Relaxed point defects in Al7Sb2Te8 (P1)

Each is one defect in a periodic cell, named by the atoms that it adds and removes. Nearby atoms may have rearranged, and its site needn't be the most stable one. Unless it was free, the lattice is the bulk crystal's, which may come from another functional.

Sb in place of one Te atom (Al42Sb13Te47, charge +1), loosely relaxed in r2SCAN+rVV10:
102
Lattice="-9.75 0.001 6.9346 2.4378 -0.0218 13.6684 -0.0233 21.3453 -0.0295" pbc="T T T"
Te -0.11 8.494 2.444
Te -3.563 2.067 2.594
Te -3.51 6.51 2.631
Sb 0.028 17.019 2.592
Te -0.027 4.431 2.721
Te -3.742 10.77 2.683
Te 0.088 12.779 2.693
Al -4.673 17.029 3.303
Al -4.775 4.319 3.406
Al -1.198 10.58 3.445
Al -1.369 14.9 3.413
Al -1.088 19.301 3.447
Al -1.045 2.091 3.547
Sb -5.117 21.324 5.379
Te -1.401 6.544 5.94
Te -5.074 16.91 5.944
Te -5.043 12.863 6.002
Sb -4.894 4.317 6.054
Te -4.806 8.524 6.102
Te -1.335 10.557 6.102
Te -1.232 14.861 6.075
Te -1.476 19.253 6.094
Te -1.44 2.051 6.194
Te -8.642 10.531 6.153
Te -8.443 14.815 6.171
Te -8.75 2.039 6.258
Al 1.158 19.357 6.631
Al 1.178 2.097 6.69
Al -6.143 19.258 6.691
Al -6.128 2.051 6.755
Al 0.999 6.49 6.786
Al -2.602 16.989 6.806
Al -2.378 4.4 6.935
Al -6.321 6.435 6.851
Al -6.09 10.703 6.899
Al -2.656 12.735 6.867
Al -9.695 4.387 7.002
Te 1.305 14.54 9.16
Te -2.548 8.49 9.332
Te 1.248 19.252 9.309
Te -5.987 2.061 9.448
Te 1.321 2.055 9.38
Te 1.363 6.489 9.436
Sb -2.421 16.969 9.435
Te -6.009 19.228 9.377
Te -5.959 6.493 9.502
Te 1.153 10.736 9.484
Te -2.32 12.775 9.516
Te -2.463 4.423 9.591
Te -6.183 10.741 9.575
Sb -1.895 0.007 9.818
Te -6.276 14.57 9.751
Sb -9.209 0.027 9.893
Al 0.215 16.881 9.951
Al 0.096 4.295 10.211
Al -0.167 8.533 10.242
Al -7.151 16.964 10.232
Al -7.218 4.3 10.274
Al -7.492 8.533 10.324
Al -3.617 10.595 10.306
Al -3.78 14.846 10.341
Al -3.492 19.267 10.329
Al -3.474 2.078 10.415
Sb -0.219 21.31 12.164
Sb -7.52 0.043 12.273
Te -0.096 16.799 12.63
Te -0.095 12.804 12.741
Te -3.842 6.538 12.811
Sb -0.025 4.277 12.859
Sb -7.331 4.36 12.921
Te 0.045 8.506 12.897
Te -7.477 17.029 12.868
Te -7.249 8.608 12.967
Te -3.808 10.602 12.955
Te -3.477 14.905 12.988
Te -3.839 19.237 12.973
Te -3.882 2.033 13.058
Sb -7.582 13.369 13.183
Al -1.195 19.174 13.412
Al -1.261 2.007 13.568
Al 2.339 16.917 13.615
Al -1.445 6.405 13.651
Al -1.224 10.693 13.687
Al -8.509 10.848 13.736
Al 2.27 12.697 13.69
Al -4.963 16.983 13.691
Al -4.814 4.39 13.799
Al -5.019 12.859 13.764
Te -1.263 14.821 16.079
Te -1.137 19.301 16.103
Te -4.979 8.473 16.181
Sb -4.838 17.024 16.332
Te -4.649 12.741 16.413
Te -4.896 4.418 16.456
Sb -4.357 -0.009 16.7
Al -2.607 8.535 17.112
Al -6.036 10.586 17.16
Al -6.087 14.823 17.167
Al -5.987 19.276 17.214
Al -5.916 2.078 17.281
Te -6.281 6.508 19.674
Te -6.342 19.211 19.86

Te in place of one Al atom (Al41Sb12Te49, charge +1), relaxed in r2SCAN+rVV10:
102
Lattice="-9.75 0.001 6.9346 2.4378 -0.0218 13.6684 -0.0233 21.3453 -0.0295" pbc="T T T"
Te -0.079 8.535 2.425
Te 0.145 4.772 2.516
Te -3.591 19.376 2.514
Te -3.522 6.46 2.624
Te 0.12 12.832 2.64
Sb 0.039 17.049 2.607
Te -3.723 10.757 2.664
Al -4.661 17.041 3.333
Al -1.164 10.639 3.425
Al -1.374 14.912 3.422
Al -1.094 19.297 3.495
Te -1.145 2.345 3.801
Sb -5.116 21.315 5.46
Te -1.414 6.299 5.888
Te -4.986 12.81 5.909
Sb -4.873 4.258 6.038
Te -5.032 16.894 5.964
Te -4.742 8.511 6.085
Te -1.309 10.522 6.076
Te -8.622 10.568 6.144
Te -1.151 14.823 6.079
Te -8.471 14.859 6.145
Te -1.426 19.192 6.134
Te -8.765 2.055 6.291
Te -1.487 1.707 6.71
Al -6.14 19.216 6.711
Al -6.149 2.046 6.787
Al 1.18 1.999 6.808
Al -6.242 6.43 6.832
Al 0.975 6.392 6.774
Al -9.63 4.468 6.862
Al -6.053 10.688 6.871
Al -2.624 12.721 6.855
Al -2.554 16.923 6.851
Al -2.382 4.213 7.019
Te 1.162 14.851 9.222
Te -2.516 8.523 9.308
Te -6.14 14.845 9.274
Te 1.273 19.366 9.325
Te 1.337 6.492 9.42
Te -6.107 19.366 9.39
Te -6.01 2.094 9.47
Te 1.346 2.074 9.477
Te -5.864 6.548 9.482
Te -6.159 10.78 9.53
Te 1.16 10.765 9.467
Te -2.318 12.816 9.501
Sb -2.417 17.049 9.486
Te -2.494 4.486 9.649
Sb -1.943 0.058 9.88
Sb -9.153 0.089 10.033
Al 0.189 17.032 10.135
Al 0.076 4.318 10.24
Al -7.156 4.379 10.247
Al -0.151 8.574 10.247
Al -7.123 17.007 10.207
Al -7.446 8.569 10.294
Al -3.602 10.629 10.289
Al -3.805 14.899 10.286
Al -3.575 19.307 10.335
Al -3.507 2.145 10.434
Sb -0.217 -0.016 12.235
Sb -7.499 21.309 12.376
Te -0.112 12.799 12.709
Te -3.864 6.514 12.821
Te -7.422 12.794 12.772
Te -7.468 16.861 12.839
Te -0.168 16.886 12.765
Sb -7.386 4.264 12.901
Sb -0.017 4.297 12.884
Te 0.075 8.479 12.896
Te -3.751 10.535 12.944
Te -3.586 14.822 12.941
Te -7.262 8.467 12.953
Te -3.886 19.222 12.99
Te -3.926 2.024 13.052
Al -1.308 2.036 13.538
Al -1.244 19.232 13.492
Al -1.454 6.413 13.646
Al 2.316 16.947 13.633
Al -8.543 19.191 13.595
Al -8.497 10.683 13.746
Al -1.185 10.682 13.677
Al -5.061 12.728 13.728
Al 2.251 12.734 13.662
Al -4.979 16.934 13.701
Al -4.868 4.372 13.795
Te -1.271 14.833 16.085
Te -1.509 1.861 16.205
Te -4.96 8.509 16.172
Sb -4.817 17.021 16.34
Te -4.758 12.812 16.375
Te -4.955 4.474 16.455
Sb -4.336 0.055 16.784
Al -2.4 4.263 17.047
Al -2.584 8.531 17.108
Al -6.031 10.62 17.16
Al -6.244 14.899 17.153
Al -5.966 19.264 17.185
Al -5.903 2.148 17.335
Te -6.182 6.587 19.575
Te -6.326 19.231 19.844

Te in place of one Al atom (Al41Sb12Te49, charge -1), relaxed in r2SCAN+rVV10:
102
Lattice="-9.75 0.001 6.9346 2.4378 -0.0218 13.6684 -0.0233 21.3453 -0.0295" pbc="T T T"
Te 0.121 4.655 2.447
Te -0.117 8.508 2.448
Te -3.557 6.505 2.599
Te 0.105 12.821 2.647
Sb 0.056 17.017 2.65
Te -3.554 19.41 2.564
Te -3.732 10.791 2.651
Al -1.177 10.626 3.415
Al -1.374 14.906 3.444
Al -4.655 17.088 3.36
Al -1.051 19.283 3.525
Te -0.6 2.25 4.132
Sb -5.112 0.002 5.4
Te -1.417 6.225 5.853
Te -4.995 12.817 5.919
Sb -4.912 4.291 5.985
Te -4.771 8.518 6.048
Te -5.026 16.931 5.992
Te -1.32 10.526 6.072
Te -8.634 10.572 6.145
Te -1.158 14.815 6.103
Te -8.459 14.858 6.167
Te -8.766 19.245 6.243
Te -1.396 19.168 6.166
Al 0.998 2.024 6.52
Al -6.17 2.069 6.729
Al 0.969 6.357 6.739
Al -6.122 19.283 6.717
Te -1.67 1.601 6.818
Al -6.278 6.427 6.815
Al -6.058 10.682 6.862
Al -2.631 12.72 6.865
Al -2.55 16.929 6.887
Al -2.427 4.138 6.977
Te 1.327 2.085 9.322
Te -2.536 8.519 9.292
Te -6.137 14.83 9.312
Te 1.174 14.842 9.264
Te -6.008 2.106 9.42
Te 1.302 6.491 9.386
Te -6.044 19.339 9.416
Te 1.238 19.333 9.385
Te -5.873 6.568 9.459
Te -6.175 10.772 9.521
Te 1.136 10.766 9.458
Te -2.329 12.811 9.512
Sb -2.406 17.034 9.524
Te -2.508 4.47 9.604
Sb -1.888 0.034 9.938
Sb -9.026 21.295 10.049
Al 0.07 4.27 10.181
Al -7.19 4.393 10.208
Al -0.166 8.557 10.226
Al -7.101 17.008 10.237
Al 0.189 17.016 10.187
Al -7.47 8.551 10.276
Al -3.616 10.621 10.277
Al -3.801 14.904 10.315
Al -3.505 2.123 10.396
Al -3.531 19.312 10.39
Sb -0.224 0.043 12.322
Sb -7.42 21.262 12.457
Te -0.112 12.809 12.712
Sb -0.032 4.286 12.816
Te -3.858 6.529 12.809
Te -7.429 12.789 12.782
Te -0.161 16.904 12.821
Sb -7.359 4.27 12.87
Te -7.281 8.464 12.931
Te 0.07 8.489 12.875
Te -3.757 10.546 12.931
Te -7.445 16.853 12.874
Te -3.957 2.041 12.996
Te -3.583 14.824 12.976
Te -3.858 19.216 13.036
Al -1.216 19.276 13.545
Al -1.379 2.085 13.614
Al -1.446 6.397 13.62
Al -8.503 10.668 13.738
Al -1.186 10.683 13.663
Al -5.064 12.733 13.733
Al 2.251 12.743 13.664
Al 2.328 16.944 13.678
Al -8.515 19.189 13.653
Al -4.868 4.38 13.781
Al -4.965 16.95 13.756
Te -4.978 8.546 16.135
Te -1.281 14.857 16.129
Te -1.335 2.12 16.185
Te -5.02 4.491 16.419
Te -4.769 12.815 16.381
Sb -4.827 17.059 16.395
Sb -4.359 0.012 16.684
Al -2.451 4.283 16.979
Al -2.599 8.552 17.067
Al -5.944 2.109 17.231
Al -6.056 10.625 17.156
Al -6.224 14.921 17.172
Al -6 19.327 17.247
Te -6.196 6.6 19.531
Te -6.336 2.04 19.874
Al -7.214 4.443 20.471

Te in place of one Al atom (Al41Sb12Te49, charge -3), relaxed in r2SCAN+rVV10:
102
Lattice="-9.75 0.001 6.9346 2.4378 -0.0218 13.6684 -0.0233 21.3453 -0.0295" pbc="T T T"
Te -1.096 0.238 1.888
Te -0.148 8.481 2.447
Te -3.561 6.578 2.649
Te 0.081 12.815 2.621
Sb 0.006 17.031 2.594
Te -3.681 2.361 2.695
Te -0.04 4.118 2.708
Te -3.672 19.111 2.659
Al -0.96 19.424 3.311
Al -1.192 10.616 3.387
Al -1.408 14.915 3.378
Al -4.784 16.878 3.369
Sb -5.035 0.053 5.37
Te -5.028 12.835 5.917
Sb -4.877 4.372 6.041
Te -1.427 6.502 5.951
Te -1.344 10.593 6.05
Te -1.174 14.881 6.047
Te -5.017 16.906 6.034
Te -1.378 19.32 6.041
Te -4.83 8.539 6.068
Te -8.476 14.855 6.125
Te -1.45 1.939 6.154
Te -8.683 2.111 6.189
Te -8.687 19.253 6.196
Al -6.091 2.105 6.741
Al 1.054 2.09 6.748
Al -6.053 19.313 6.658
Al 0.971 6.399 6.751
Al -2.645 12.796 6.829
Al -2.498 17.075 6.801
Al -2.313 4.25 6.868
Al -6.315 6.428 6.875
Al -6.09 10.706 6.868
Al -9.661 4.42 7.099
Te -2.583 8.549 9.29
Te 1.092 14.799 9.266
Te -5.893 2.129 9.431
Te 1.3 2.119 9.449
Te 1.329 6.541 9.416
Te 1.097 10.777 9.445
Te -6.185 14.826 9.367
Te -5.881 19.257 9.377
Te 1.265 19.314 9.422
Te -2.434 4.493 9.545
Te -5.971 6.509 9.518
Te -6.225 10.767 9.523
Te -2.378 12.841 9.483
Sb -2.362 17.07 9.458
Sb -1.793 0.071 9.93
Sb -8.425 20.951 10.116
Al -7.326 4.302 10.209
Al -0.203 8.559 10.215
Al -7.16 17.039 10.219
Al 0.198 17.011 10.194
Al 0.087 4.339 10.264
Al -7.509 8.532 10.284
Al -3.658 10.651 10.263
Al -3.813 14.973 10.264
Al -3.4 2.151 10.388
Al -3.392 19.357 10.399
Sb -0.209 0.041 12.48
Te -0.136 12.812 12.692
Sb -7.214 0.093 12.796
Te -3.836 6.542 12.811
Te -7.455 12.834 12.778
Te -0.152 16.931 12.828
Sb -7.378 4.299 12.874
Sb 0.006 4.298 12.902
Te -7.277 8.515 12.936
Te 0.035 8.503 12.864
Te -3.78 10.581 12.92
Te -3.603 14.871 12.933
Te -7.49 16.985 12.855
Te -3.868 2.105 13.016
Te -3.84 19.222 13.021
Al 2.23 12.758 13.643
Al 2.347 16.974 13.637
Al -1.443 6.388 13.672
Al -8.525 10.703 13.723
Al -1.207 10.692 13.658
Al -5.078 12.779 13.697
Al -5.004 16.987 13.72
Al -1.237 19.271 13.687
Al -8.528 19.359 13.652
Al -1.329 2.117 13.778
Al -4.883 4.402 13.777
Te -5 8.554 16.146
Te -1.336 14.685 16.144
Te -1.317 10.786 16.314
Te -5.089 4.558 16.414
Te -4.818 12.82 16.351
Sb -4.912 17.008 16.362
Sb -4.3 0.056 16.653
Al -2.539 4.417 17.047
Al -2.623 8.584 17.081
Al -6.095 10.634 17.139
Al -6.309 14.901 17.14
Al -5.9 2.141 17.235
Al -5.942 19.345 17.21
Te -6.262 6.532 19.679
Te -6.222 10.563 19.797

Te in place of one Al atom (Al41Sb12Te49, charge -5), relaxed in r2SCAN+rVV10:
102
Lattice="-9.75 0.001 6.9346 2.4378 -0.0218 13.6684 -0.0233 21.3453 -0.0295" pbc="T T T"
Al -0.044 17.056 0.04
Te -1.169 21.07 1.117
Te -0.144 8.497 2.458
Te -3.546 2.201 2.566
Te -0.102 4.178 2.644
Te -3.558 6.508 2.641
Te 0.082 12.857 2.641
Te -3.743 10.772 2.652
Sb -0.009 17.203 2.668
Te -3.704 19.149 2.78
Al -1.171 10.644 3.396
Al -1.355 15.025 3.413
Al -1.003 19.655 3.392
Al -4.754 16.898 3.466
Sb -5.034 0.056 5.382
Te -5.004 12.815 5.928
Sb -4.869 4.313 6.006
Te -1.45 6.511 5.989
Te -1.454 2.007 6.051
Te -4.826 8.522 6.062
Te -8.654 10.596 6.147
Te -1.329 10.573 6.058
Te -1.119 14.846 6.089
Te -4.967 16.868 6.127
Te -8.544 19.206 6.141
Te -1.391 19.232 6.14
Te -8.451 14.878 6.165
Al 1.08 1.918 6.568
Al -6.136 2.078 6.743
Al 0.957 6.331 6.738
Al -5.956 19.29 6.727
Al -6.305 6.384 6.816
Al -2.614 12.791 6.836
Al -2.326 4.238 6.921
Al -6.077 10.694 6.875
Al -2.452 17.012 6.927
Al -9.681 4.455 7.044
Te 1.271 2.141 9.331
Te -2.569 8.553 9.296
Te -6.034 2.122 9.43
Te 1.325 6.504 9.403
Te 1.066 14.826 9.371
Te -6.205 14.887 9.425
Te 1.259 19.291 9.441
Te -6.039 19.42 9.428
Te -5.981 6.491 9.473
Te -6.208 10.766 9.533
Te 1.11 10.759 9.455
Te -2.396 12.851 9.496
Sb -2.082 0.068 9.612
Te -2.487 4.49 9.585
Sb -2.392 17.074 9.571
Al -7.39 4.313 10.182
Al 0.056 4.297 10.237
Al -0.181 8.53 10.21
Al -7.174 17.14 10.248
Al -3.528 2.138 10.341
Al -7.493 8.519 10.268
Al -3.638 10.654 10.279
Al -3.831 14.986 10.328
Al 0.17 17.05 10.316
Al -3.547 19.358 10.411
Sb -8.857 0.127 10.65
Sb -0.419 0.107 12.004
Te -0.119 12.818 12.714
Sb -7.395 4.239 12.841
Te -3.855 6.577 12.827
Te -7.443 12.808 12.807
Sb -0.009 4.301 12.863
Te -7.285 8.468 12.924
Te 0.03 8.489 12.864
Te -3.764 10.588 12.937
Te -7.447 16.942 12.887
Te -0.099 17.087 12.948
Sb -7.072 21.276 12.891
Te -3.879 2.114 12.982
Te -3.582 14.859 12.98
Te -3.666 19.203 13.055
Al -1.288 2.037 13.637
Al -4.895 4.396 13.732
Al -1.457 6.363 13.663
Al -8.506 10.666 13.731
Al -1.186 10.691 13.665
Al -5.061 12.792 13.726
Al 2.255 12.792 13.662
Al -4.942 17.059 13.7
Al -8.542 19.288 13.681
Al -0.793 19.599 13.838
Te -4.993 8.549 16.157
Te -1.293 14.704 16.217
Te -4.997 4.484 16.379
Te -4.828 12.828 16.382
Sb -4.868 16.991 16.351
Sb -4.307 0.043 16.648
Al -2.437 4.23 16.996
Al -2.601 8.527 17.074
Al -5.957 2.102 17.177
Al -6.078 10.631 17.157
Al -6.306 14.939 17.176
Al -5.926 19.308 17.172
Te -6.252 6.568 19.639
Te -6.277 2.129 19.802

Te in place of one Al atom (Al41Sb12Te49, charge -2, atomic moments summing to 0.5 μB), loosely relaxed in r2SCAN+rVV10:
102
Lattice="-9.75 0.001 6.9346 2.4378 -0.0218 13.6684 -0.0233 21.3453 -0.0295" pbc="T T T"
Te -0.144 8.498 2.443
Te -3.618 2.224 2.593
Te -3.553 6.544 2.644
Te -3.75 10.801 2.647
Te 0.088 12.837 2.612
Sb 0.016 17.088 2.577
Te -0.586 0.393 2.672
Te -0.074 4.233 2.698
Al -1.187 10.632 3.387
Al -1.381 14.942 3.378
Al -1.185 19.339 3.407
Sb -5.096 0.062 5.298
Te -5.02 12.833 5.905
Te -5.013 16.896 5.926
Sb -4.88 4.326 6.024
Te -1.442 6.507 5.952
Te -1.336 10.585 6.047
Te -1.162 14.866 6.04
Te -4.823 8.532 6.064
Te -8.482 14.873 6.118
Te -1.467 19.294 6.102
Te -1.472 1.964 6.221
Te -8.734 19.274 6.184
Al -6.077 19.285 6.532
Al -6.141 2.084 6.736
Al 0.96 6.419 6.747
Al 1.021 2.173 6.821
Al -6.31 6.415 6.842
Al -2.643 12.779 6.826
Al -2.527 17.008 6.813
Al -2.334 4.278 6.907
Al -6.085 10.703 6.862
Al -9.681 4.471 7.08
Te 1.143 14.769 9.219
Te -5.798 19.211 9.211
Te -2.566 8.55 9.286
Te -6.199 14.826 9.319
Te -6.015 2.057 9.435
Te 1.319 6.545 9.41
Te 1.113 10.789 9.441
Te 1.198 19.256 9.398
Te 1.252 2.201 9.495
Te -5.974 6.496 9.493
Te -6.214 10.763 9.517
Te -2.374 12.839 9.481
Sb -2.364 17.012 9.458
Te -2.52 4.505 9.569
Sb -1.8 0.096 9.865
Al -7.348 4.312 10.199
Al -0.189 8.58 10.218
Al 0.201 16.941 10.172
Al -7.134 17.056 10.174
Al 0.016 4.404 10.277
Al -7.503 8.533 10.274
Al -3.65 10.645 10.263
Al -3.842 14.94 10.26
Al -3.357 19.33 10.322
Al -3.479 2.136 10.351
Sb -8.191 20.541 10.8
Sb -0.213 0.057 12.338
Te -0.131 12.814 12.678
Te -3.857 6.576 12.818
Te -7.449 12.834 12.761
Te -0.175 16.891 12.8
Te -7.482 16.988 12.812
Sb -7.381 4.318 12.869
Sb -0.018 4.339 12.9
Te -7.277 8.517 12.93
Te 0.04 8.51 12.869
Te -3.775 10.583 12.919
Te -3.617 14.863 12.925
Te -3.849 19.223 12.936
Te -3.874 2.116 12.982
Sb -7.085 0.156 13.246
Al -1.238 19.27 13.518
Al 2.233 12.761 13.633
Al 2.323 16.981 13.609
Al -8.568 19.332 13.609
Al -1.319 2.115 13.674
Al -1.464 6.419 13.673
Al -8.519 10.708 13.719
Al -1.204 10.7 13.659
Al -5.083 12.768 13.705
Al -5.003 16.99 13.695
Al -4.879 4.42 13.765
Te -4.996 8.553 16.146
Te -1.291 14.747 16.084
Te -1.286 19.228 16.187
Sb -4.898 17.052 16.336
Te -4.998 4.526 16.411
Te -4.782 12.823 16.353
Sb -4.405 0.073 16.615
Al -2.435 4.311 17.023
Al -2.306 16.922 16.951
Al -2.617 8.564 17.082
Al -6.079 10.64 17.139
Al -6.268 14.91 17.122
Al -6.021 19.354 17.188
Al -5.949 2.171 17.253
Te -6.255 6.553 19.644
Te -6.217 10.567 19.795
Te -6.302 2.107 19.876

Te in place of one Al atom (Al41Sb12Te49, charge -4, atomic moments summing to 0.4 μB), relaxed in r2SCAN+rVV10:
102
Lattice="-9.75 0.001 6.9346 2.4378 -0.0218 13.6684 -0.0233 21.3453 -0.0295" pbc="T T T"
Al -0.044 17.032 0.022
Te -1.186 21.073 1.167
Te -0.145 8.502 2.452
Te -3.56 2.214 2.566
Te -0.103 4.181 2.64
Te -3.564 6.519 2.627
Te 0.084 12.855 2.644
Te -3.746 10.778 2.653
Sb 0.011 17.147 2.653
Te -3.715 19.127 2.788
Al -1.176 10.644 3.397
Al -1.369 14.998 3.429
Al -1.019 19.559 3.358
Al -4.77 16.873 3.467
Sb -5.034 0.052 5.395
Te -1.434 6.493 5.948
Te -5.004 12.816 5.927
Sb -4.855 4.306 5.984
Te -1.365 1.936 6.057
Te -4.809 8.522 6.06
Te -8.649 10.589 6.145
Te -1.325 10.577 6.06
Te -1.134 14.858 6.101
Te -4.98 16.871 6.127
Te -8.562 19.194 6.126
Te -1.359 19.218 6.124
Te -8.456 14.865 6.16
Al 1.139 2.006 6.734
Al -6.13 2.086 6.737
Al 0.966 6.365 6.735
Al -5.983 19.292 6.723
Al -2.294 4.208 6.826
Al -6.282 6.387 6.82
Al -2.621 12.786 6.845
Al -6.073 10.691 6.873
Al -2.47 17.021 6.923
Al -9.677 4.462 7.039
Te -2.572 8.545 9.291
Te -6.033 2.13 9.419
Te 1.283 2.132 9.423
Te 1.32 6.519 9.398
Te 1.041 14.849 9.365
Te -6.192 14.865 9.414
Te -6.09 19.402 9.432
Te -2.474 4.453 9.497
Te -5.98 6.488 9.478
Te -6.206 10.764 9.529
Te 1.112 10.766 9.452
Te -2.384 12.843 9.501
Te 1.262 19.317 9.452
Sb -2.082 0.052 9.642
Sb -2.42 17.103 9.569
Al -7.395 4.32 10.183
Al 0.049 4.328 10.234
Al -0.19 8.549 10.214
Al -3.523 2.135 10.331
Al -7.496 8.525 10.265
Al -3.639 10.648 10.28
Al -3.818 14.974 10.321
Al -7.165 17.094 10.258
Al 0.151 17.072 10.311
Al -3.586 19.379 10.442
Sb -8.922 0.176 10.646
Sb -0.418 0.09 12.049
Te -0.118 12.821 12.715
Sb -7.379 4.273 12.85
Te -3.836 6.569 12.788
Te -7.441 12.821 12.8
Sb -0.01 4.312 12.86
Te -7.277 8.485 12.921
Te 0.047 8.5 12.865
Te -3.763 10.589 12.938
Te -7.443 16.938 12.898
Te -0.106 17.073 12.946
Sb -7.13 21.322 12.858
Te -3.882 2.12 12.971
Te -3.573 14.86 12.974
Te -3.697 19.213 13.08
Al -1.298 2.061 13.637
Al -4.877 4.412 13.724
Al -1.447 6.388 13.651
Al -8.503 10.682 13.729
Al -1.186 10.695 13.666
Al -5.062 12.792 13.723
Al 2.251 12.777 13.665
Al -4.937 17.041 13.709
Al -8.519 19.284 13.708
Al -0.817 19.564 13.849
Te -4.992 8.55 16.151
Te -1.296 14.697 16.208
Te -5.001 4.498 16.37
Te -4.837 12.837 16.381
Sb -4.879 16.978 16.356
Sb -4.289 0.044 16.654
Al -2.442 4.252 16.978
Al -2.607 8.538 17.075
Al -5.914 2.116 17.198
Al -6.078 10.632 17.155
Al -6.329 14.931 17.174
Al -5.915 19.305 17.163
Te -6.226 6.556 19.628
Te -6.271 2.127 19.814

Te in place of one Sb atom (Al42Sb11Te49, charge -1), relaxed in r2SCAN+rVV10:
102
Lattice="-9.75 0.001 6.9346 2.4378 -0.0218 13.6684 -0.0233 21.3453 -0.0295" pbc="T T T"
Te 0.022 0.016 2.435
Te -0.12 8.517 2.454
Te -3.662 2.113 2.599
Te 0.091 12.835 2.63
Sb 0.031 17.069 2.599
Te -0.022 4.378 2.675
Te -3.543 6.52 2.656
Te -3.74 10.781 2.67
Al -1.131 2.071 3.447
Al -1.178 10.642 3.421
Al -1.381 14.944 3.412
Al -4.745 16.999 3.368
Al -1.196 19.3 3.389
Sb -5.179 21.331 5.328
Te -1.381 6.466 5.926
Te -5.007 12.817 5.921
Te -4.97 16.966 6.015
Te -1.273 1.928 6.103
Sb -4.861 4.251 6.066
Te -4.783 8.507 6.098
Te -8.63 10.562 6.139
Te -1.322 10.573 6.076
Te -8.449 14.836 6.131
Te -1.147 14.866 6.068
Te -1.285 19.308 6.06
Al -6.108 19.308 6.738
Al -6.13 1.994 6.773
Al 1.013 6.383 6.78
Al -2.631 12.779 6.846
Al -2.461 17.055 6.814
Al -2.302 4.264 6.857
Al -6.255 6.392 6.859
Al -6.064 10.691 6.882
Al -9.667 4.407 6.951
Te -2.547 8.514 9.311
Te 1.114 14.76 9.259
Te -6.215 14.878 9.323
Te 1.333 6.514 9.437
Te 1.159 19.21 9.428
Te -6.065 1.97 9.501
Te 1.207 2.158 9.471
Te -2.512 4.397 9.505
Te -5.976 6.463 9.515
Te -6.187 10.748 9.538
Te 1.132 10.766 9.462
Te -2.368 12.826 9.495
Sb -2.431 17.045 9.463
Te -6.111 19.441 9.456
Sb -1.892 0.003 9.858
Al -0.172 8.568 10.239
Al 0.132 16.921 10.217
Al -7.133 17.089 10.245
Al -7.223 4.243 10.291
Al 0.018 4.368 10.251
Al -7.488 8.535 10.306
Al -3.623 10.626 10.281
Al -3.851 14.929 10.252
Al -3.565 19.31 10.332
Al -3.504 2.057 10.388
Sb -0.209 21.305 12.225
Te -0.115 12.793 12.707
Te -3.812 6.548 12.779
Te -7.43 12.802 12.769
Sb -7.322 4.262 12.935
Sb -0.018 4.336 12.888
Te 0.08 8.498 12.893
Te -3.757 10.549 12.936
Te -3.585 14.823 12.913
Te -0.162 16.815 12.852
Te -7.462 16.912 12.876
Te -3.787 2.099 13.033
Te -7.248 8.488 12.958
Te -3.788 19.153 12.977
Sb -6.798 21.306 13.221
Al -1.189 19.195 13.528
Al -1.202 2.046 13.58
Al 2.256 12.74 13.65
Al 2.346 16.934 13.628
Al -8.391 1.926 13.73
Al -1.44 6.433 13.678
Al -8.503 10.69 13.741
Al -1.191 10.685 13.681
Al -5.061 12.747 13.708
Al -4.974 16.932 13.714
Al -8.383 19.321 13.69
Al -4.801 4.409 13.773
Te -4.982 8.508 16.186
Te -1.31 14.788 16.157
Te -1.271 19.287 16.206
Te -4.953 4.446 16.423
Te -4.784 12.808 16.359
Sb -4.887 17.014 16.353
Sb -4.513 0.005 16.529
Al -2.416 4.318 17.088
Al -2.609 8.559 17.121
Al -6.284 14.89 17.143
Al -5.999 2.088 17.204
Al -6.056 10.622 17.152
Al -6.062 19.285 17.155
Te -6.213 6.534 19.679
Te -6.285 19.177 19.816
Te -6.293 2.062 19.855
